Relaxed structures: Fm-3m TiN(100) on Pmn21 Cu2CdSiS4(010)

10 cells of TiN(100) on 2 of Cu2CdSiS4(010), with [011] along [001]; the film is strained by +4.0% and +1.3% in the plane and −0.8% along its normal. The learned potential PET-MAD placed the film on the substrate, for up to three pairs of terminations. DFT then relaxed up to 6 Å on each side of the interface, with the rest of the substrate held and the rest of the film rigid, and the same atoms of each slab alone.

The interface (16 Cd, 32 Cu, 60 N, 64 S, 16 Si and 60 Ti atoms), relaxed in r2SCAN+rVV10:
248
Lattice="6.2235 0 0 0 15.1585 0 0 0 50.4" pbc="T T F"
S 0.816 1.709 6.96
S 0.82 5.879 6.958
S 0.816 9.288 6.96
S 0.82 13.458 6.958
S 4.141 -0.001 7.708
Cu 2.896 1.845 7.7
Cu 2.897 5.731 7.705
S 4.141 7.578 7.708
Cu 2.896 9.424 7.7
Cu 2.897 13.31 7.705
Si 0.065 0.003 7.979
Si 0.065 7.583 7.979
Cd 0.116 3.796 8.213
Cd 0.116 11.375 8.213
S 3.764 3.788 8.368
S 3.764 11.368 8.368
S 0.582 0.005 10.086
Cd 3.135 0.001 10.118
S 0.582 7.584 10.086
Cd 3.135 7.58 10.118
Si 3.155 3.791 10.425
Si 3.155 11.37 10.425
S 1.025 3.792 10.594
S 1.025 11.371 10.594
Cu 0.011 1.859 11.275
Cu 0.01 5.728 11.273
Cu 0.011 9.439 11.275
Cu 0.01 13.307 11.273
S 3.961 2.068 11.405
S 3.96 5.515 11.403
S 3.961 9.648 11.405
S 3.96 13.094 11.403
S 0.84 1.698 13.426
S 0.84 5.881 13.426
S 0.84 9.278 13.426
S 0.84 13.46 13.426
Cu 3.109 1.911 13.535
Cu 3.109 5.668 13.535
Cu 3.109 9.49 13.535
Cu 3.109 13.248 13.535
S 4.133 0 14.266
S 4.133 7.579 14.266
Si 0.042 0 14.451
Si 0.042 7.579 14.451
Cd 0.018 3.79 14.639
Cd 0.018 11.369 14.639
S 3.707 3.79 14.71
S 3.707 11.369 14.71
S 0.595 0 16.52
S 0.595 7.579 16.52
Cd 3.13 0 16.591
Cd 3.13 7.579 16.591
Si 3.154 3.79 16.779
Si 3.154 11.369 16.779
S 1.022 3.79 16.964
S 1.022 11.369 16.964
Cu 6.221 1.879 17.695
Cu 6.221 5.7 17.695
Cu 6.221 9.458 17.695
Cu 6.221 13.28 17.695
S 3.952 2.091 17.804
S 3.952 5.488 17.804
S 3.952 9.67 17.804
S 3.952 13.067 17.804
S 0.84 1.698 19.841
S 0.84 5.881 19.841
S 0.84 9.278 19.841
S 0.84 13.46 19.841
Cu 3.109 1.911 19.95
Cu 3.109 5.668 19.95
Cu 3.109 9.49 19.95
Cu 3.109 13.248 19.95
S 4.133 0 20.681
S 4.133 7.579 20.681
Si 0.042 0 20.866
Si 0.042 7.579 20.866
Cd 0.018 3.79 21.054
S 3.707 3.79 21.125
Cd 0.018 11.369 21.054
S 3.707 11.369 21.125
S 0.595 0 22.935
S 0.595 7.579 22.935
Cd 3.13 0 23.006
Cd 3.13 7.579 23.006
Si 3.154 3.79 23.194
Si 3.154 11.369 23.194
S 1.022 3.79 23.379
S 1.022 11.369 23.379
Cu 6.221 1.879 24.11
Cu 6.221 5.7 24.11
Cu 6.221 9.458 24.11
Cu 6.221 13.28 24.11
S 3.952 2.091 24.219
S 3.952 5.488 24.219
S 3.952 9.67 24.219
S 3.952 13.067 24.219
S 0.799 1.701 26.297
Cu 3.056 5.662 26.321
S 0.808 5.829 26.261
S 0.808 9.329 26.261
Cu 3.056 9.497 26.321
S 0.799 13.458 26.297
Cu 3.09 1.838 26.371
Cu 3.09 13.321 26.371
S 4.149 7.579 26.858
Si 0.024 7.579 27.186
S 4.081 0 27.314
Si 6.221 0 27.336
S 3.656 3.812 27.45
S 3.656 11.347 27.45
Cd 6.201 3.744 27.6
Cd 6.201 11.415 27.6
Cd 3.064 7.58 29.085
S 0.596 7.579 29.271
S 0.735 0.001 29.398
Si 3.172 3.933 29.527
Si 3.172 11.226 29.527
Cd 3.255 0 29.836
S 1.084 3.688 29.946
S 1.084 11.471 29.946
Cu 6.188 5.561 29.988
Cu 6.188 9.599 29.988
S 4.009 5.696 30.392
S 4.009 9.463 30.392
S 4.118 2.344 30.49
S 4.118 12.815 30.489
Cu 6.1 1.269 31.057
Cu 6.099 13.893 31.058
N 2.627 1.509 33.026
N 5.772 1.525 32.959
N 2.595 4.545 33.003
N 5.756 4.552 32.995
Ti 4.161 6.043 33.034
N 2.592 7.581 32.967
N 5.755 7.581 32.954
Ti 4.16 9.118 33.034
N 2.595 10.616 33.003
N 5.757 10.609 32.995
N 5.772 13.637 32.959
N 2.627 13.653 33.026
Ti 1.206 0.001 33.109
Ti 4.157 0.002 33.12
Ti 4.131 3.008 33.051
Ti 1.091 3.087 33.093
Ti 1.066 6.081 33.109
Ti 1.066 9.08 33.109
Ti 1.091 12.074 33.093
Ti 4.131 12.153 33.05
N 1.085 0.001 35.073
N 4.201 0.001 35.073
Ti 2.656 1.53 35.113
Ti 5.737 1.532 35.084
N 1.072 3.045 35.064
N 4.189 3.033 35.071
Ti 2.67 4.541 35.093
Ti 5.69 4.552 35.081
N 1.064 6.072 35.057
N 4.176 6.063 35.056
Ti 2.672 7.581 35.082
Ti 5.676 7.581 35.074
N 1.064 9.09 35.057
N 4.176 9.098 35.056
Ti 2.67 10.62 35.093
Ti 5.69 10.61 35.081
N 1.072 12.116 35.064
N 4.189 12.128 35.071
Ti 2.656 13.631 35.113
Ti 5.737 13.629 35.084
Ti 4.187 3.035 37.149
Ti 4.181 6.069 37.147
Ti 4.181 9.092 37.147
Ti 4.187 12.126 37.149
Ti 1.075 0.001 37.17
Ti 4.2 0.001 37.155
N 2.629 1.519 37.194
N 5.745 1.518 37.177
Ti 1.066 3.032 37.15
N 2.621 4.552 37.187
N 5.741 4.552 37.182
Ti 1.069 6.068 37.154
N 2.621 7.581 37.18
N 5.742 7.581 37.177
Ti 1.069 9.093 37.153
N 2.621 10.609 37.187
N 5.741 10.61 37.182
Ti 1.066 12.13 37.15
N 2.629 13.643 37.194
N 5.745 13.643 37.177
N 1.074 0.001 39.242
N 4.186 0.001 39.242
N 1.074 3.033 39.242
N 4.186 3.033 39.242
N 1.074 6.065 39.242
N 4.186 6.065 39.242
N 1.074 9.096 39.242
N 4.186 9.096 39.242
N 1.074 12.128 39.242
N 4.186 12.128 39.242
Ti 2.626 1.518 39.266
Ti 5.738 1.518 39.266
Ti 2.626 4.549 39.266
Ti 5.738 4.549 39.266
Ti 2.626 7.581 39.266
Ti 5.738 7.581 39.266
Ti 2.626 10.613 39.266
Ti 5.738 10.613 39.266
Ti 2.626 13.644 39.266
Ti 5.738 13.644 39.266
Ti 1.073 0 41.331
Ti 4.184 0 41.331
Ti 1.073 3.032 41.331
Ti 4.184 3.032 41.331
Ti 1.073 6.064 41.331
Ti 4.184 6.064 41.331
Ti 1.073 9.095 41.331
Ti 4.184 9.095 41.331
Ti 1.073 12.127 41.331
Ti 4.184 12.127 41.331
N 2.63 1.517 41.351
N 5.742 1.517 41.351
N 2.63 4.548 41.351
N 5.742 4.548 41.351
N 2.63 7.58 41.351
N 5.742 7.58 41.351
N 2.63 10.612 41.351
N 5.742 10.612 41.351
N 2.63 13.643 41.351
N 5.742 13.643 41.351
Ti 2.63 1.516 43.307
Ti 5.742 1.516 43.307
Ti 2.63 4.547 43.307
Ti 5.742 4.547 43.307
Ti 2.63 7.579 43.307
Ti 5.742 7.579 43.307
Ti 2.63 10.611 43.307
Ti 5.742 10.611 43.307
Ti 2.63 13.642 43.307
Ti 5.742 13.642 43.307
N 1.077 0.002 43.464
N 4.189 0.002 43.464
N 1.077 3.033 43.464
N 4.189 3.033 43.464
N 1.077 6.065 43.464
N 4.189 6.065 43.464
N 1.077 9.097 43.464
N 4.189 9.097 43.464
N 1.077 12.128 43.464
N 4.189 12.128 43.464

The strained slab of Fm-3m TiN(100) alone (60 N and 60 Ti atoms), relaxed in r2SCAN+rVV10:
120
Lattice="6.2235 0 0 0 15.1585 0 0 0 24" pbc="T T F"
N 2.613 1.518 6.75
N 5.725 1.519 6.75
N 2.612 4.55 6.75
N 5.725 4.55 6.75
N 2.612 7.582 6.75
N 5.725 7.582 6.75
N 2.613 10.614 6.75
N 5.725 10.614 6.75
N 2.613 13.646 6.75
N 5.725 13.646 6.75
Ti 1.057 0.003 6.902
Ti 4.168 0.002 6.902
Ti 1.056 3.035 6.902
Ti 4.168 3.034 6.902
Ti 1.055 6.066 6.902
Ti 4.167 6.066 6.902
Ti 1.057 9.098 6.902
Ti 4.169 9.097 6.902
Ti 1.056 12.13 6.902
Ti 4.168 12.129 6.902
N 1.057 0.003 8.855
N 4.169 0.003 8.856
Ti 2.614 1.519 8.89
Ti 5.723 1.52 8.89
N 1.057 3.035 8.856
N 4.168 3.034 8.856
Ti 5.723 4.55 8.89
Ti 2.614 4.55 8.89
N 1.056 6.066 8.855
N 4.168 6.066 8.856
Ti 2.614 7.583 8.89
Ti 5.723 7.582 8.89
N 1.057 9.098 8.856
N 4.168 9.098 8.856
Ti 2.613 10.614 8.89
Ti 5.723 10.614 8.89
N 1.057 12.13 8.856
N 4.168 12.13 8.856
Ti 2.613 13.645 8.89
Ti 5.724 13.645 8.89
Ti 1.056 0.003 10.941
Ti 4.168 0.003 10.941
Ti 1.057 3.035 10.941
Ti 4.168 3.035 10.941
Ti 1.056 6.067 10.941
Ti 4.168 6.067 10.941
Ti 1.057 9.098 10.941
Ti 4.168 9.098 10.941
Ti 1.056 12.13 10.941
Ti 4.168 12.13 10.941
N 2.613 1.519 10.98
N 5.724 1.519 10.98
N 2.612 4.551 10.98
N 5.724 4.55 10.98
N 2.612 7.582 10.98
N 5.724 7.582 10.98
N 2.612 10.614 10.98
N 5.724 10.614 10.98
N 2.612 13.646 10.98
N 5.724 13.646 10.98
N 1.058 0.003 13.034
N 4.17 0.003 13.034
N 1.058 3.035 13.034
N 4.17 3.035 13.034
N 1.058 6.066 13.034
N 4.17 6.066 13.034
N 1.058 9.098 13.034
N 4.17 9.098 13.034
N 1.058 12.13 13.034
N 4.17 12.13 13.034
Ti 2.611 1.519 13.058
Ti 5.722 1.519 13.058
Ti 2.611 4.551 13.058
Ti 5.722 4.551 13.058
Ti 2.611 7.583 13.058
Ti 5.722 7.583 13.058
Ti 2.611 10.614 13.058
Ti 5.722 10.614 13.058
Ti 2.611 13.646 13.058
Ti 5.722 13.646 13.058
Ti 1.057 0.002 15.124
Ti 4.169 0.002 15.124
N 2.615 1.518 15.143
N 5.726 1.518 15.143
Ti 1.057 3.034 15.124
Ti 4.169 3.034 15.124
N 2.615 4.55 15.143
N 5.726 4.55 15.143
Ti 1.057 6.065 15.124
Ti 4.169 6.065 15.124
N 2.615 7.582 15.143
N 5.726 7.582 15.143
Ti 1.057 9.097 15.124
Ti 4.169 9.097 15.124
N 2.615 10.614 15.143
N 5.726 10.614 15.143
Ti 1.057 12.129 15.124
Ti 4.169 12.129 15.124
N 2.615 13.645 15.143
N 5.726 13.645 15.143
Ti 2.615 1.517 17.099
Ti 5.726 1.517 17.099
Ti 2.615 4.549 17.099
Ti 5.726 4.549 17.099
Ti 2.615 7.581 17.099
Ti 5.726 7.581 17.099
Ti 2.615 10.613 17.099
Ti 5.726 10.613 17.099
Ti 2.615 13.644 17.099
Ti 5.726 13.644 17.099
N 1.061 0.003 17.256
N 4.173 0.003 17.256
N 1.061 3.035 17.256
N 4.173 3.035 17.256
N 1.061 6.067 17.256
N 4.173 6.067 17.256
N 1.061 9.098 17.256
N 4.173 9.098 17.256
N 1.061 12.13 17.256
N 4.173 12.13 17.256
